Relaxed surfaces of Si4In3S3 (P-3m1)

Miller indices refer to the conventional cell with roughly a = 3.9 Å, c = 37.0 Å. A slab's termination, or an adsorbate's site, needn't be the most stable one. Unless it was free, the lattice is the bulk crystal's, which may come from another functional.

A (0001) slab (6 In, 6 S and 8 Si atoms), relaxed in r2SCAN+rVV10:
20
Lattice="3.8572 0 0 -1.9286 3.3404 0 0 0 48.3606" pbc="T T F"
S 0 2.227 7.172
In 0 0 8.352
In 0 0 11.142
S 0 2.227 12.319
S 0 0 15.35
In 0 2.227 16.516
Si 0 2.227 19.105
Si 1.929 1.113 19.874
Si 1.929 1.113 22.229
Si 0 0 23.003
Si 0 0 25.357
Si 0 2.227 26.132
Si 0 2.227 28.486
Si 1.929 1.113 29.256
In 1.929 1.113 31.845
S 0 0 33.011
S 1.929 1.113 36.042
In 0 0 37.219
In 0 0 40.009
S 1.929 1.113 41.188
